Relaxed structures: In0.3125Al0.6875As/GaP0.3125Sb0.6875 on InP(110)

Each layer is strained to the substrate's lattice, and an alloy is one quasirandom cell.

A superlattice of the two layers (Al22As32Ga32In10P10Sb22), relaxed in r2SCAN:
128
Lattice="8.3226 0 0 0 11.77 0 0 0 32.9366" pbc="T T T"
As 6.237 4.37 1.021
As 2.079 10.217 0.976
In 8.29 11.753 1.02
As 2.085 4.419 1.104
Al 4.186 5.767 1.087
In 4.191 11.741 1.147
Al 8.296 5.757 1.189
As 6.244 10.139 1.165
As 0.003 1.618 3.078
Al 6.225 2.941 3.085
Al 2.098 2.954 3.099
As 4.263 7.193 3.089
In 2.095 8.688 3.094
Al 6.224 8.676 3.125
As 8.219 7.229 3.155
As 4.158 1.538 3.251
As 2.079 4.509 5.012
As 6.24 4.397 5.118
Al 4.188 5.821 5.128
As 6.136 10.142 5.113
Al 4.193 11.71 5.144
In 8.287 11.698 5.102
Al 8.293 5.822 5.153
As 2.181 10.257 5.206
As 4.278 1.454 7.071
In 2.102 2.949 7.127
Al 6.226 2.957 7.133
As 0.001 7.29 7.146
Al 2.095 8.7 7.12
Al 6.225 8.683 7.124
As 8.213 1.536 7.154
As 4.158 7.262 7.153
As 2.076 10.173 9.069
As 6.229 4.373 9.176
Al 4.187 5.817 9.184
Al 8.291 5.822 9.166
As 6.24 10.06 9.162
In 4.194 11.706 9.196
In 8.284 11.713 9.216
As 2.087 4.479 9.269
Al 2.095 2.961 11.223
Al 6.228 2.953 11.243
As 4.272 7.198 11.221
As 8.211 7.224 11.19
In 2.092 8.688 11.209
Al 6.227 8.691 11.181
As 4.161 1.528 11.299
As 0.001 1.605 11.262
As 2.084 4.493 13.14
Al 8.294 5.799 13.181
As 6.142 10.169 13.152
Al 4.196 11.735 13.226
As 6.244 4.376 13.286
Al 4.193 5.804 13.25
As 2.182 10.278 13.303
In 8.287 11.732 13.329
As 0.005 7.268 15.144
Al 6.238 8.651 15.106
As 4.274 1.48 15.172
Al 2.086 8.675 15.171
In 2.11 2.99 15.293
As 4.158 7.25 15.271
As 8.227 1.554 15.433
Al 6.227 2.995 15.359
Ga 4.186 0.057 17.135
Ga 8.308 5.772 17.145
Sb 6.251 10.274 17.198
P 6.244 4.45 17.294
P 2.076 4.523 17.341
Ga 4.179 5.834 17.347
Sb 2.07 10.307 17.265
Ga 8.289 0.152 17.435
Sb 4.173 1.615 19.22
Ga 1.942 3.015 19.202
P 8.291 1.644 19.3
Ga 6.354 3.115 19.328
P 4.204 7.273 19.289
Sb 8.301 7.313 19.255
Ga 2.249 8.679 19.322
Ga 6.09 8.731 19.281
Ga 0.003 0.216 21.223
Ga 4.302 5.888 21.243
Sb 6.242 10.362 21.342
Ga 4.152 0.135 21.363
Sb 2.081 4.457 21.388
P 6.238 4.457 21.365
Ga 8.172 5.813 21.363
Sb 2.076 10.343 21.351
Sb 4.18 1.638 23.493
Sb 8.309 1.622 23.494
Ga 6.237 3.241 23.494
Sb 4.191 7.312 23.488
Sb 8.298 7.288 23.5
Ga 2.06 8.845 23.493
Ga 6.269 8.895 23.514
Ga 2.091 3.156 23.667
Ga 4.18 0.086 25.564
P 2.077 4.477 25.642
P 6.25 4.469 25.602
Ga 8.316 5.723 25.603
Sb 2.076 10.339 25.641
Ga 8.302 0.184 25.717
Ga 4.18 5.806 25.701
Sb 6.25 10.345 25.66
Ga 1.945 3.017 27.533
Sb 4.172 1.631 27.637
P 8.296 1.66 27.578
Ga 6.356 3.116 27.62
P 4.199 7.271 27.626
Sb 8.313 7.309 27.671
Ga 2.251 8.674 27.679
Ga 6.097 8.713 27.687
Ga 0.002 0.192 29.466
Ga 4.302 5.91 29.582
Ga 4.156 0.101 29.74
Sb 2.08 4.479 29.72
P 6.242 4.487 29.658
Sb 2.07 10.33 29.716
Ga 8.174 5.846 29.802
Sb 6.254 10.34 29.765
Sb 8.293 1.608 31.686
Ga 6.236 3.216 31.724
Sb 4.195 7.318 31.832
Sb 4.194 1.61 31.853
Ga 2.068 8.853 31.893
Ga 2.084 3.103 31.952
Sb 8.291 7.302 31.973
Ga 6.254 8.915 31.997
